Relaxed structures: amorphous SiO2/HfO2 with an oxide layer of 50% Ag and 50% Ta

Each slab has the added oxide between SiO2 below and HfO2 above. Learned potentials melted, quenched and relaxed it. DFT then relaxed only its middle, for up to 12 steps.

A slab (Ag4Hf24O108Si24Ta4), relaxed in r2SCAN:
164
Lattice="10.5 0 0 0 10.5 0 0 0 29" pbc="T T F"
O 1.71 0.561 5.146
O 2.025 3.406 5.273
O 2.77 6.049 5.536
O 9.518 6.581 5.526
O 8.828 3.955 5.585
O 4.935 7.755 5.649
O 10.242 9.147 5.62
O 2.35 8.626 5.654
Si 1.447 2 5.867
O 10.325 1.927 5.99
Si 1.227 9.735 5.989
O 7.623 1.511 6.094
Si 3.375 7.465 6.104
Si 2.111 4.739 6.25
O 7.717 8.217 6.2
Si 9.323 7.994 6.308
Si 8.882 2.516 6.362
Si 9.522 5.212 6.368
Si 6.15 8.318 6.62
O 0.576 4.932 6.748
O 5.924 9.937 6.713
Si 6.875 0.625 7.261
O 2.175 1.933 7.324
O 3.033 4.495 7.545
O 1.116 10.161 7.579
O 8.635 5.38 7.736
O 3.365 7.484 7.729
O 9.944 7.774 7.814
O 8.842 2.826 7.959
O 5.944 7.46 8
O 8.086 10.448 8.106
O 5.98 1.523 8.253
Si 1.67 0.915 8.476
Si 8.258 4.146 8.711
Si 4.543 7.228 8.819
O 6.67 3.954 8.934
Si 8.901 9.202 8.912
Si 3.331 4.605 9.131
Ag 0.65 6.421 9.1
O 2.936 0.189 9.237
Si 5.665 2.672 9.317
O 4.158 3.234 9.392
O 4.444 5.778 9.454
O 0.945 1.802 9.605
O 7.901 8.362 9.745
O 10.172 9.761 9.784
O 2.002 4.965 9.942
O 4.353 8.425 9.916
O 8.794 4.33 10.266
Si 3.367 9.625 10.376
O 5.832 1.717 10.605
Ag 8.462 6.563 10.638
O 1.986 8.821 10.841
Si 0.811 1.921 11.233
Si 0.517 9.492 11.155
O 9.811 2.336 11.508
O 4.039 10.498 11.57
Si 8.786 3.513 11.732
Ag 2.082 6.424 11.733
O 0.922 0.406 11.829
Si 4.906 1.347 11.867
O 1.675 3.027 11.999
O 4.135 2.727 12.137
O 7.489 2.667 12.131
O 10.213 8.449 12.082
O 8.969 4.557 12.94
Si 2.936 3.378 12.982
O 8.148 6.979 13.025
O 5.773 1.146 13.22
O 3.247 4.963 13.225
Si 9.168 8.179 13.323
Si 6.936 2.21 13.595
O 8.439 9.556 13.667
O 5.812 6.176 13.838
Ta 7.568 5.369 14.117
O 2.499 7.328 14.097
O 6.666 3.653 14.271
O 2.751 2.696 14.391
O 7.889 1.358 14.601
Ta 4.124 6.156 14.621
O 10.061 7.672 14.563
Si 7.821 10.234 15.014
Ta 1.182 7.416 15.442
O 6.379 9.628 15.354
O 4.432 7.716 15.748
O 8.173 5.465 15.789
O 4.052 0.285 15.898
Ag 9.688 2.243 15.918
O 4.399 5.007 15.988
O 1.307 5.706 16.062
O 1.158 1.054 16.192
Hf 2.853 1.915 16.193
O 8.728 10.071 16.315
Ta 4.905 9.327 16.626
O 1.349 8.774 16.656
O 2.661 3.486 17.526
O 9.945 3.773 17.675
O 6.627 1.355 17.794
O 6.487 3.979 17.789
O 9.975 6.358 17.937
O 6.535 6.457 17.884
Hf 8.235 5.039 18.044
Hf 4.86 5.22 18.027
Hf 1.23 10.476 17.993
O 2.931 0.985 18.078
Hf 1.185 4.986 18.078
O 2.956 6.137 18.09
O 3.737 8.898 18.145
O 6.296 9.214 18.058
Hf 7.999 0.031 18.17
O 9.921 0.892 18.179
O 1.116 8.839 19.274
O 8.452 8.864 19.312
Hf 6.382 2.537 19.364
O 4.583 3.833 19.438
Hf 2.886 7.627 19.398
Hf 6.656 7.71 19.404
Hf 2.991 2.437 19.464
Hf 9.958 2.501 19.452
Hf 10.022 7.606 19.482
O 1.184 3.66 19.628
O 8.25 3.688 19.568
O 4.796 6.719 19.818
O 1.226 1.132 19.909
O 8.119 1.176 19.935
O 1.197 6.344 19.897
O 8.205 6.368 19.86
O 4.741 1.345 19.981
O 2.965 2.353 21.562
O 6.465 2.36 21.567
O 9.958 2.357 21.556
O 2.973 7.601 21.557
O 6.48 7.608 21.561
O 9.963 7.603 21.552
O 2.972 10.326 21.749
O 9.966 10.329 21.746
O 2.97 5.074 21.758
O 6.469 5.081 21.764
O 9.968 5.074 21.753
O 6.47 10.33 21.756
Hf 1.217 0.941 22.035
Hf 4.72 0.944 22.047
Hf 8.217 0.948 22.041
Hf 1.219 6.187 22.039
Hf 4.72 6.192 22.046
Hf 8.222 6.196 22.043
Hf 2.965 3.603 23.149
Hf 9.965 3.604 23.145
Hf 2.971 8.855 23.14
Hf 6.475 8.858 23.145
Hf 9.97 8.857 23.136
Hf 6.467 3.61 23.153
O 1.21 2.307 23.51
O 4.713 2.31 23.523
O 8.218 2.315 23.519
O 1.219 7.56 23.505
O 4.725 7.561 23.516
O 8.229 7.564 23.518
O 1.217 4.751 23.573
O 4.714 4.753 23.578
O 8.219 4.758 23.574
O 1.22 10.001 23.56
O 4.72 10.001 23.57
O 8.223 10.008 23.567

A slab (Ag4Hf24O108Si24Ta4), relaxed in r2SCAN:
164
Lattice="10.5 0 0 0 10.5 0 0 0 29" pbc="T T F"
O 8.546 9.016 5.104
O 9.991 1.163 5.301
O 8.214 6.169 5.334
O 1.482 3.083 5.73
O 9.409 3.753 5.747
O 6.736 4.058 5.93
Si 7.879 7.685 5.868
Si 9.007 10.452 5.856
O 2.165 5.665 6.013
O 6.249 7.796 6.023
O 7.59 0.715 6.073
Si 10.462 2.546 6.091
Si 8.198 4.75 6.177
O 3.49 7.952 6.317
O 4.088 3.887 6.351
Si 2.477 4.132 6.498
O 5.176 10.099 6.539
Si 4.969 8.501 6.761
Si 2.273 7.023 6.912
Si 5.566 3.624 6.979
O 0.841 7.789 6.961
Si 6.334 0.602 7.091
O 9.816 9.944 7.181
O 5.664 2.043 7.291
O 8.616 7.689 7.306
O 10.492 2.224 7.673
Si 10.016 8.405 7.682
O 8.33 4.993 7.794
O 2.137 4.033 8.083
O 5.89 4.426 8.378
O 2.608 6.528 8.437
O 4.992 8.235 8.35
O 6.987 0.029 8.456
Si 1.316 2.656 8.606
O 2.343 1.41 8.681
Si 7.31 4.896 9.058
O 10.028 8.472 9.277
O 3.236 9.561 9.515
O 4.785 1.099 9.638
Si 4.471 8.557 9.802
Si 6.154 0.262 9.873
Si 3.202 0.66 9.851
Si 2.511 6.679 10.039
O 0.851 2.993 10.1
O 8.188 3.989 10.129
O 6.75 6.084 10.072
O 3.992 7.183 10.525
O 1.62 7.882 10.613
O 5.683 9.341 10.563
O 1.827 5.392 10.67
Si 0.097 8.274 10.744
O 7.044 1.046 10.944
O 2.642 0.884 11.313
Si 1.295 3.998 11.277
O 9.736 7.177 11.632
Si 8.667 4.1 11.703
Si 6.355 5.905 11.66
O 5.078 4.904 11.882
O 10.389 9.443 11.888
O 2.696 3.527 12.018
O 10.29 4.215 11.973
Si 6.797 1.807 12.346
O 7.744 5.316 12.34
O 5.282 2.429 12.437
O 8.052 2.814 12.493
O 5.989 7.263 12.482
Si 4.232 3.699 12.583
Si 9.606 8.305 12.841
Ag 3.6 10.366 12.788
O 8.095 8.793 13.038
O 6.952 0.694 13.533
Ta 6.471 8.433 13.907
O 3.947 3.966 14.168
O 10.318 8.017 14.223
O 4.806 9.462 14.331
O 1.167 3.247 14.538
Ag 0.781 10.176 14.479
O 9.326 1.059 14.813
Ag 0.972 6.459 14.941
Si 7.728 0.669 14.974
Ag 8.143 5.655 15.081
O 6.711 7.178 15.146
O 9.224 3.948 15.322
O 3.939 1.683 15.405
Ta 2.734 3.375 15.521
O 7.455 9.633 15.51
Ta 10.203 2.536 15.791
Ta 3.96 10.404 15.844
O 7.018 1.753 15.909
O 2.413 9.29 15.898
O 2.248 5.193 16.032
O 1.532 1.681 16.267
O 5.296 9.915 17.055
O 9.455 1.77 17.443
Hf 7.015 8.827 17.517
O 3.14 3.411 17.602
O 0.627 3.686 17.636
O 5.846 3.857 17.648
O 5.798 7.115 17.667
O 8.313 7.18 17.689
O 3.191 0.295 17.799
Hf 7.242 2.23 17.805
O 8.318 3.99 17.829
O 3.142 7.158 17.811
Hf 2.021 8.894 17.872
Hf 1.814 5.517 18.027
O 0.646 7.424 17.985
O 7.695 0.124 18.116
Hf 6.976 5.505 18.147
Hf 1.728 1.814 18.285
O 0.678 10.308 18.392
O 5.62 1.809 19.075
Hf 9.427 0.399 19.221
Hf 4.487 3.634 19.176
Hf 9.744 3.687 19.238
Hf 4.613 0.098 19.285
Hf 9.586 7.119 19.259
Hf 4.539 7.201 19.252
O 0.324 5.425 19.448
O 5.779 8.949 19.374
O 3.084 5.313 19.617
O 5.593 5.436 19.608
O 0.341 2.014 19.702
O 8.274 2.107 19.748
O 3.124 8.972 19.674
O 8.798 8.953 19.702
O 3.163 1.97 19.767
O 8.294 5.56 19.763
O 4.29 0.22 21.379
O 9.542 0.222 21.388
O 4.289 3.724 21.381
O 9.539 3.725 21.388
O 4.291 7.222 21.38
O 9.541 7.221 21.387
O 1.762 0.227 21.579
O 7.014 0.229 21.579
O 1.761 3.726 21.576
O 7.013 3.728 21.579
O 1.763 7.226 21.578
O 7.015 7.228 21.581
Hf 2.876 1.977 21.864
Hf 8.128 1.977 21.871
Hf 2.877 5.476 21.864
Hf 8.129 5.477 21.873
Hf 2.878 8.976 21.864
Hf 8.13 8.977 21.872
Hf 0.294 0.226 22.971
Hf 5.541 0.225 22.965
Hf 0.294 3.726 22.97
Hf 5.542 3.726 22.965
Hf 0.294 7.226 22.97
Hf 5.542 7.226 22.966
O 4.247 1.974 23.335
O 9.498 1.978 23.344
O 4.249 5.478 23.336
O 9.499 5.478 23.346
O 4.248 8.974 23.337
O 9.5 8.973 23.345
O 1.44 1.977 23.392
O 6.688 1.977 23.392
O 1.442 5.475 23.391
O 6.688 5.476 23.393
O 1.44 8.977 23.391
O 6.688 8.979 23.392

A slab (Ag4Hf24O108Si24Ta4), relaxed in r2SCAN:
164
Lattice="10.5 0 0 0 10.5 0 0 0 29" pbc="T T F"
O 1.194 2.421 5.087
O 9.444 0.815 5.446
O 3.773 2.955 5.512
O 1.853 4.984 5.469
O 1.628 7.661 5.564
O 5.391 8.342 5.72
O 7.312 9.922 5.745
Si 2.246 3.444 5.804
O 3.962 6.274 5.79
O 5.031 0.62 5.86
Si 0.433 1.247 5.908
O 1.341 10.381 5.865
O 9.752 8.802 6.035
Si 2.404 6.354 6.159
O 6.418 5.698 6.291
Si 0.856 8.887 6.303
Si 5.823 9.786 6.334
Si 8.786 10.09 6.298
Si 4.861 2.137 6.419
O 6.269 3.005 6.431
Si 5.295 6.881 6.434
Si 6.443 4.4 7.283
O 0.125 1.775 7.412
O 2.088 3.343 7.403
O 2.34 6.485 7.788
O 1.108 8.76 7.9
O 8.699 10.322 7.913
O 4.353 1.982 7.97
O 5.27 7.155 8.036
O 5.719 9.681 7.963
O 5.158 4.375 8.279
O 7.704 4.504 8.315
Si 0.986 2.712 8.392
Si 1.553 7.498 8.802
Si 5.941 8.342 8.891
O 0.121 3.906 9.039
O 7.564 8.173 8.998
Si 4.462 3.165 9.126
O 0.309 6.624 9.288
Si 8.392 9.547 9.29
O 1.594 1.707 9.478
O 3.23 3.874 9.916
Si 7.849 4.588 9.918
Si 0.144 5.201 10.009
O 2.381 8.053 10.064
O 9.737 9.273 10.14
O 5.257 8.319 10.341
O 7.405 10.382 10.303
O 5.294 2.476 10.361
O 9.145 5.284 10.533
O 7.785 3.092 10.565
O 6.659 5.479 10.583
Si 1.632 1.29 11.027
O 2.632 0.017 11.142
O 1.24 5.005 11.158
Si 6.487 2.675 11.434
Si 2.565 4.091 11.419
Si 2.344 8.942 11.419
O 0.173 0.819 11.548
Si 10.114 9.801 11.636
O 2.116 2.563 11.877
Si 5.133 8.162 11.949
Si 7.267 10.343 11.928
O 0.857 8.849 12.113
Si 6.526 5.477 12.209
O 6.786 1.348 12.322
O 3.573 8.423 12.344
O 6.146 3.885 12.506
O 5.51 6.699 12.527
O 6.157 9.307 12.517
O 8.732 9.884 12.502
O 3.412 4.699 12.6
O 7.906 5.733 13.014
Ag 4.035 2.772 13.631
Ag 2.714 6.235 14.222
Ta 8.522 6.08 14.792
O 9.404 7.789 14.821
Ag 6.65 2.689 15.006
O 10.265 5.212 14.951
O 1.65 9.709 15.134
O 3.974 1.237 15.197
O 4.238 8.032 15.226
Ag 7.202 9.288 15.243
O 6.918 7.055 15.269
O 4.797 4.497 15.539
O 7.796 4.56 15.762
Hf 3.495 9.827 15.752
O 7.69 0.926 15.892
Hf 0.213 8.72 16.016
Hf 5.187 6.362 16.057
O 2.183 4.143 16.151
O 1.358 7.047 16.195
Hf 3.866 2.883 16.493
Ta 0.669 5.046 16.635
O 5.502 2.071 17.314
O 9.223 9.746 17.266
O 2.35 1.708 17.393
O 9.321 6.081 17.406
O 10.156 3.583 17.47
Ta 7.757 0.507 17.675
O 6.411 5.936 17.692
O 3.962 6.387 17.67
O 3.669 9.362 17.656
O 6.366 9.731 17.731
Hf 7.924 4.604 17.774
O 1.075 9.115 17.81
O 7.756 2.596 18.303
Hf 2.413 7.624 18.284
O 1.242 5.861 18.381
O 3.87 3.473 18.688
O 9.198 0.831 19.175
Ta 2.525 2.098 19.164
Hf 5.67 2.481 19.248
Hf 5.055 9.557 19.296
Hf 10.282 9.595 19.28
Hf 9.857 2.772 19.366
Hf 5.229 6.264 19.35
Hf 10.044 6.389 19.407
O 9.078 8.054 19.476
O 4.023 0.956 19.594
O 9.021 4.588 19.63
O 1.274 3.546 19.688
O 3.818 7.837 19.714
O 6.532 0.686 19.779
O 1.2 0.8 19.827
O 6.289 4.386 19.761
O 6.31 7.833 19.809
O 1.108 7.826 19.901
O 5.205 2.532 21.469
O 10.455 2.533 21.467
O 5.204 6.035 21.467
O 10.454 6.035 21.466
O 5.204 9.532 21.466
O 10.454 9.535 21.465
O 2.483 2.526 21.663
O 7.733 2.527 21.664
O 2.483 6.024 21.663
O 7.733 6.025 21.665
O 2.483 9.526 21.663
O 7.733 9.526 21.662
Hf 1.37 7.776 21.949
Hf 1.369 0.776 21.952
Hf 6.62 0.775 21.951
Hf 1.37 4.276 21.951
Hf 6.62 4.277 21.952
Hf 6.62 7.776 21.951
Hf 3.956 2.525 23.053
Hf 9.207 2.526 23.053
Hf 3.955 6.025 23.052
Hf 9.206 6.026 23.051
Hf 3.956 9.524 23.051
Hf 9.206 9.526 23.052
O 0.001 0.781 23.425
O 5.251 0.777 23.423
O 0.001 4.281 23.421
O 5.251 4.28 23.424
O 0.002 7.781 23.422
O 5.251 7.78 23.424
O 2.811 0.775 23.477
O 8.061 0.776 23.476
O 2.81 4.274 23.477
O 8.061 4.276 23.48
O 2.81 7.774 23.475
O 8.061 7.776 23.477

A slab (Ag4Hf24O108Si24Ta4), relaxed in r2SCAN:
164
Lattice="10.5 0 0 0 10.5 0 0 0 29" pbc="T T F"
O 4.05 3.231 5.297
O 6.595 4.036 5.37
O 1.349 4.02 5.549
O 7.47 6.649 5.56
O 6.12 1.372 5.707
O 5.039 7.69 5.715
O 3.249 5.728 5.78
Si 5.555 2.891 5.882
O 6.96 9.418 5.917
Si 2.902 4.169 6.029
O 9.084 4.483 5.968
Si 7.578 5.099 6.134
Si 6.583 7.89 6.196
O 8.576 0.774 6.388
Si 0.034 3.964 6.534
Si 3.808 7.034 6.544
Si 7.029 0.372 6.643
O 2.605 8.134 6.654
O 0.008 2.388 6.922
O 0.534 10.145 6.886
Si 9.966 0.881 7.198
O 5.448 2.96 7.488
Si 1.488 8.949 7.539
O 2.979 3.756 7.621
O 0.316 5.029 7.725
O 6.995 5.216 7.669
O 6.71 7.757 7.821
O 4.504 6.445 7.918
O 0.514 7.755 8.095
O 6.599 0.377 8.267
Si 4.164 3.02 8.445
Si 6.077 6.374 8.388
O 2.411 9.719 8.625
O 9.461 0.794 8.728
Si 0.559 6.25 8.736
O 3.743 1.508 8.853
O 1.998 6.154 9.447
Si 2.562 0.607 9.489
O 1.187 1.432 9.654
O 4.551 3.86 9.761
O 9.859 6.169 9.789
Si 6.623 0.082 9.879
O 6.426 6.393 9.973
Si 10.139 1.347 10.081
O 5.271 9.782 10.371
O 9.347 2.703 10.472
O 7.777 9.62 10.517
O 6.884 1.538 10.6
O 7.275 4.162 10.927
Si 2.406 6.608 10.949
O 3.117 8.066 10.877
O 2.959 0.148 10.997
O 2.364 3.343 11.137
Si 7.868 2.703 11.175
Si 3.765 4.053 11.181
Si 3.958 9.387 11.245
Si 7.128 5.727 11.278
Si 9.975 6.778 11.275
O 9.953 8.38 11.274
O 9.889 0.403 11.386
O 3.564 5.647 11.457
Si 8.964 9.586 11.614
O 1.001 6.491 11.824
O 8.566 6.257 11.889
O 4.801 3.651 12.391
O 6.13 5.972 12.521
Ag 1.835 2.154 12.662
O 8.084 2.494 12.79
O 4.193 9.32 12.863
O 8.442 9.408 13.156
Si 5.353 4.833 13.381
O 1.605 0.445 13.893
O 4.148 5.435 14.23
O 6.494 4.161 14.332
Ta 3.325 10.225 14.307
Ta 8.163 3.297 14.509
O 4.364 1.109 14.714
Si 8.84 9.004 14.704
O 9.067 4.946 14.812
O 9.572 7.557 14.844
O 9.968 2.406 14.865
Ag 2.943 3.787 14.902
Ag 6.272 0.239 14.998
O 9.94 10.064 15.209
Ta 0.563 1.078 15.441
O 7.56 9.104 15.699
Ag 4.092 6.793 15.76
O 2.79 9.27 15.805
O 7.547 2.243 15.897
O 1.152 5.613 15.941
O 2.063 2.156 15.952
Ta 9.914 6.117 16.059
O 0.752 0.547 17.373
O 9.127 4.781 17.422
O 8.788 7.306 17.523
O 6.077 0.341 17.589
O 0.856 7.455 17.585
O 3.503 3.989 17.711
O 3.413 7.428 17.706
O 6.208 7.365 17.656
O 8.584 0.395 17.775
O 6.448 3.966 17.8
Hf 7.335 9.166 17.845
O 3.278 0.433 17.876
Hf 7.241 2.009 17.907
O 1.017 3.915 17.861
Hf 2.196 9.154 17.867
Hf 2.179 2.246 18.03
Hf 2.086 5.659 17.984
Hf 7.339 5.738 18.15
Hf 4.741 0.382 19.227
Hf 10.005 0.467 19.17
Hf 4.821 3.934 19.226
Hf 10.052 4.003 19.21
Hf 4.777 7.428 19.243
Hf 10.046 7.516 19.203
O 0.668 9.293 19.3
O 0.64 2.115 19.449
O 5.849 2.112 19.402
O 5.901 9.162 19.401
O 8.603 2.392 19.456
O 0.658 5.772 19.47
O 5.89 5.706 19.579
O 3.351 9.108 19.634
O 8.598 9.078 19.574
O 3.392 2.265 19.699
O 3.363 5.708 19.658
O 8.609 5.727 19.715
O 4.505 0.458 21.331
O 9.753 0.459 21.325
O 4.502 3.955 21.332
O 9.752 3.956 21.327
O 4.5 7.453 21.326
O 9.749 7.454 21.32
O 1.975 0.458 21.525
O 7.222 0.454 21.522
O 1.972 3.956 21.526
O 7.221 3.953 21.525
O 1.968 7.456 21.515
O 7.22 7.455 21.514
Hf 3.089 2.207 21.816
Hf 8.338 2.205 21.809
Hf 3.086 5.707 21.81
Hf 8.336 5.705 21.804
Hf 3.086 9.205 21.807
Hf 8.336 9.204 21.802
Hf 0.499 0.454 22.913
Hf 5.75 0.452 22.916
Hf 0.497 3.955 22.915
Hf 5.75 3.954 22.917
Hf 0.497 7.455 22.907
Hf 5.749 7.453 22.91
O 1.643 2.206 23.339
O 4.452 2.208 23.296
O 6.894 2.202 23.336
O 9.7 2.207 23.287
O 1.641 5.708 23.334
O 4.45 5.708 23.287
O 6.894 5.706 23.331
O 9.699 5.71 23.283
O 1.643 9.202 23.332
O 4.452 9.203 23.282
O 6.895 9.201 23.332
O 9.701 9.206 23.277

A slab (Ag4Hf24O108Si24Ta4), relaxed in r2SCAN:
164
Lattice="10.5 0 0 0 10.5 0 0 0 29" pbc="T T F"
O 5.556 5.339 5.163
O 2.915 6.08 5.19
O 3.831 10.454 5.203
O 4.749 7.971 5.284
O 6.627 9.704 5.307
O 1.243 9.675 5.438
O 7.293 3.114 5.715
Si 4.431 6.442 5.669
O 9.223 9.119 5.705
Si 5.069 9.499 5.742
O 1.045 4.351 5.824
O 0.517 7.113 5.822
Si 2.395 0.167 6.001
O 1.891 1.73 6.056
O 9.864 2.401 6.127
Si 1.555 5.878 6.08
Si 6.113 4.17 6.162
Si 0.204 8.68 6.214
Si 7.862 9.688 6.383
Si 0.844 2.901 6.56
O 4.822 3.277 6.634
Si 8.362 2.306 6.693
O 8.015 0.734 6.872
O 4.457 6.346 7.283
O 5.171 9.845 7.341
O 6.718 4.893 7.5
O 2.683 10.059 7.488
O 7.599 8.615 7.598
O 1.917 5.953 7.661
O 0.293 8.938 7.821
Si 4.509 2.993 8.214
O 8.348 3.036 8.164
O 0.941 3.118 8.174
Si 3.371 5.82 8.346
Si 4.021 10.445 8.323
O 3.85 1.557 8.413
Si 7.117 3.914 8.744
O 3.652 4.265 8.763
O 5.883 2.924 9.05
Si 7.572 8.557 9.251
Si 0.175 8.885 9.434
O 3.595 6.834 9.557
Si 1.047 3.225 9.795
O 7.076 7.099 9.758
O 9.086 8.829 9.787
O 3.968 9.786 9.756
O 0.938 7.545 9.959
O 6.543 9.553 10.034
O 7.482 4.626 10.114
O 0.817 10.22 10.144
O 1.111 4.789 10.27
O 2.247 2.21 10.387
O 10.434 2.246 10.579
Si 6.861 5.923 10.844
Si 1.11 1.108 10.94
Si 5.135 9.647 10.874
Si 1.132 6.286 10.974
Si 4.031 6.806 11.106
O 5.276 5.755 11.243
O 4.674 8.225 11.614
O 5.061 0.41 11.826
O 2.584 6.42 11.788
O 10.368 6.419 11.941
O 7.711 6.049 12.186
O 1.601 0.774 12.468
Si 9.072 6.51 12.894
Ag 3.522 2.297 13.148
O 8.714 8.007 13.387
Ag 5.635 0.461 13.724
O 10.187 10.105 13.687
Si 1.145 0.231 13.976
O 9.476 5.509 14.095
Ag 5.012 8.37 14.248
Si 9.482 8.892 14.501
O 2.127 9.7 14.739
O 0.988 1.537 14.91
O 2.681 3.623 14.866
O 5.324 4.656 15.15
O 0.14 7.933 15.092
O 6.537 7.102 15.241
O 3.469 7.224 15.44
O 8.503 9.631 15.572
O 6.094 0.497 15.671
Ag 5.385 2.582 15.775
Hf 3.485 5.247 15.853
Ta 10.092 5.678 15.868
O 0.018 3.79 16.157
O 1.409 6.119 16.211
Hf 1.899 8.228 16.168
Ta 1.725 2.641 16.287
Ta 6.607 5.675 16.284
O 8.109 4.406 16.352
O 8.85 6.917 16.463
Ta 7.388 10.415 16.881
O 2.885 1.341 16.963
O 2.699 4.096 17.372
O 8.108 1.561 17.451
O 4.862 5.465 17.451
Hf 9.141 3.328 17.805
O 0.436 2.183 17.893
O 0.315 8.409 17.895
O 2.775 9.03 17.869
O 5.807 9.612 17.885
O 7.116 6.377 18.033
O 5.265 1.805 18.144
O 9.926 5.345 18.164
O 8.166 9.148 18.23
Hf 4.005 0.171 18.272
Hf 9.031 7.376 18.439
Hf 3.69 4.942 19.079
O 7.557 3.742 19.176
O 2.306 6.339 19.213
Hf 1.239 9.061 19.519
O 2.444 0.369 19.597
Hf 6.426 2.104 19.659
Hf 0.743 5.274 19.733
Hf 1.131 1.89 19.754
Hf 6.639 5.631 19.811
Hf 6.692 9.247 19.761
O 2.217 3.695 19.863
O 7.527 0.463 19.972
O 4.919 6.602 20.031
O 0.006 0.059 20.091
O 10.14 3.467 20.094
O 5.097 3.79 20.149
O 10.381 7.168 20.138
O 7.706 7.321 20.155
O 4.973 10.476 20.153
O 0.925 1.855 21.806
O 6.175 1.855 21.804
O 0.927 5.356 21.808
O 6.176 5.357 21.806
O 0.929 8.85 21.811
O 6.177 8.853 21.807
O 3.649 1.863 22
O 8.898 1.854 21.998
O 3.647 5.366 22.002
O 8.899 5.358 22.002
O 3.649 8.861 22.001
O 8.9 8.855 22.001
Hf 4.764 0.111 22.288
Hf 10.014 0.106 22.289
Hf 4.764 3.614 22.288
Hf 10.014 3.607 22.289
Hf 4.766 7.112 22.29
Hf 10.018 7.107 22.293
Hf 2.178 1.862 23.39
Hf 7.426 1.855 23.389
Hf 2.178 5.362 23.394
Hf 7.429 5.356 23.391
Hf 2.181 8.86 23.395
Hf 7.43 8.855 23.391
O 0.883 0.111 23.763
O 3.324 0.113 23.812
O 6.131 0.109 23.762
O 8.574 0.105 23.813
O 0.882 3.612 23.764
O 3.325 3.613 23.814
O 6.132 3.61 23.762
O 8.574 3.604 23.812
O 0.887 7.106 23.769
O 3.33 7.114 23.821
O 6.137 7.107 23.764
O 8.579 7.107 23.819

A slab (Ag4Hf24O108Si24Ta4), relaxed in r2SCAN:
164
Lattice="10.5 0 0 0 10.5 0 0 0 29" pbc="T T F"
O 7.792 6.409 5.193
O 9.318 0.576 5.306
O 6.5 4.325 5.346
O 5.131 6.697 5.301
O 0.735 9.336 5.33
O 4.4 3.028 5.383
O 9.634 3.344 5.476
O 7.236 1.981 5.631
O 1.735 3.892 5.568
O 2.828 7.731 5.59
O 10.344 5.91 5.684
Si 6.416 5.857 5.767
Si 5.953 2.95 5.947
O 9.013 8.357 5.946
Si 8.843 1.992 5.966
Si 9.833 9.723 6.043
Si 0.259 4.372 6.087
Si 9.035 6.769 6.148
Si 2.049 9.017 6.188
Si 3.193 3.701 6.296
O 2.794 10.474 6.295
Si 3.943 6.858 6.403
O 3.531 5.275 6.777
O 3.059 2.506 7.418
O 6.294 5.914 7.397
O 9.304 1.963 7.535
O 5.747 2.725 7.537
Si 2.815 0.906 7.648
O 4.352 7.884 7.639
O 9.842 10.011 7.643
O 0.318 4.396 7.714
O 8.743 6.346 7.721
O 1.593 8.544 7.67
O 1.346 0.961 8.339
Si 10.226 0.905 8.369
O 3.918 0.04 8.533
Si 7.461 5.685 8.499
O 7.516 4.09 8.816
Si 5.889 3.586 8.91
O 4.643 4.67 8.869
Si 4.334 9.014 8.907
O 2.447 6.399 9.095
Si 1.841 7.912 9.163
Si 0.483 4.146 9.315
O 2.076 4.032 9.608
Si 3.268 5.112 9.644
O 5.664 9.107 9.821
O 9.925 0.482 9.912
O 3.087 8.641 9.89
O 10.086 5.317 10.006
O 7.523 6.337 9.969
O 10.479 2.82 10.081
O 0.529 8.067 10.099
O 5.655 3.04 10.419
Si 8.757 5.711 10.853
Si 0.007 1.486 11.04
O 3.869 5.093 11.167
Si 5.861 9.595 11.399
O 7.142 0.122 11.504
Si 4.743 3.761 11.612
O 8.209 4.435 11.645
Si 0.174 7.708 11.646
O 1.432 1.147 11.747
O 9.249 6.93 11.787
O 4.538 10.494 11.817
O 3.751 2.634 12.112
O 9.382 1.524 12.18
O 1.408 6.9 12.321
O 6.044 8.351 12.373
Si 7.926 0.992 12.626
Ta 3.131 0.882 12.707
O 5.761 4.439 12.701
O 0.065 8.852 12.798
Si 7.308 3.972 12.895
Ag 4.441 6.947 12.896
O 7.137 2.372 12.968
Ag 8 8.344 13.528
O 2.61 9.621 13.591
Ta 1.595 8.111 13.887
O 8.033 0.162 13.998
O 8.026 4.641 14.172
O 3.465 1.447 14.413
O 2.878 6.691 14.413
Ag 5.377 2.113 15.151
O 9.868 2.178 15.284
O 0.154 4.849 15.422
O 0.746 7.7 15.525
Ag 1.517 1.665 15.573
Ta 9.04 3.823 15.609
Hf 8.695 0.488 15.918
O 7.361 2.681 15.938
Hf 1.891 5.666 15.853
O 10.239 9.914 16.307
O 2.88 4.158 16.526
O 7.594 9.335 16.501
O 8.666 4.458 17.368
Hf 0.334 8.408 17.499
O 1.993 6.723 17.608
O 8.613 1.466 17.714
O 2.304 1.673 17.73
O 2.135 9.359 17.714
O 5.437 1.781 17.779
O 5.519 4.283 17.787
O 5.544 7.1 17.775
O 8.906 7.398 17.818
O 5.384 9.533 17.907
Hf 3.778 3.067 18.009
Hf 7.149 3.07 18.047
Ta 7.092 8.387 18.039
Hf 3.775 8.407 18.294
O 0.043 9.806 18.996
O 0.195 4.656 19.141
Hf 1.897 0.487 19.224
Hf 9.028 5.785 19.209
Hf 5.433 0.517 19.347
O 3.533 4.592 19.326
Hf 5.51 5.672 19.277
O 7.421 9.774 19.308
Hf 9.104 0.616 19.421
Hf 1.798 5.701 19.418
O 7.326 4.609 19.496
O 7.174 7.123 19.73
O 0.281 7.168 19.69
O 3.668 9.852 19.669
O 0.257 1.718 19.836
O 3.797 1.876 19.799
O 7.168 1.852 19.79
O 3.74 7.089 19.781
O 1.975 0.704 21.442
O 5.472 0.705 21.442
O 8.973 0.706 21.444
O 1.975 5.956 21.434
O 5.475 5.957 21.434
O 8.976 5.957 21.436
O 1.975 3.231 21.632
O 5.472 3.231 21.629
O 8.973 3.233 21.631
O 1.974 8.483 21.632
O 5.48 8.484 21.631
O 8.978 8.486 21.628
Hf 0.223 2.116 21.923
Hf 3.723 2.114 21.924
Hf 7.222 2.117 21.921
Hf 0.225 7.368 21.917
Hf 3.727 7.368 21.915
Hf 7.228 7.368 21.915
Hf 1.976 4.704 23.019
Hf 5.474 4.704 23.017
Hf 8.975 4.705 23.019
Hf 1.975 9.951 23.026
Hf 5.477 9.952 23.025
Hf 8.976 9.952 23.025
O 0.227 0.747 23.398
O 3.722 0.745 23.4
O 7.22 0.749 23.398
O 0.224 3.557 23.447
O 3.725 3.555 23.449
O 7.222 3.559 23.443
O 0.227 5.998 23.391
O 3.723 5.997 23.387
O 7.225 6 23.389
O 0.223 8.803 23.45
O 3.728 8.802 23.445
O 7.23 8.805 23.447
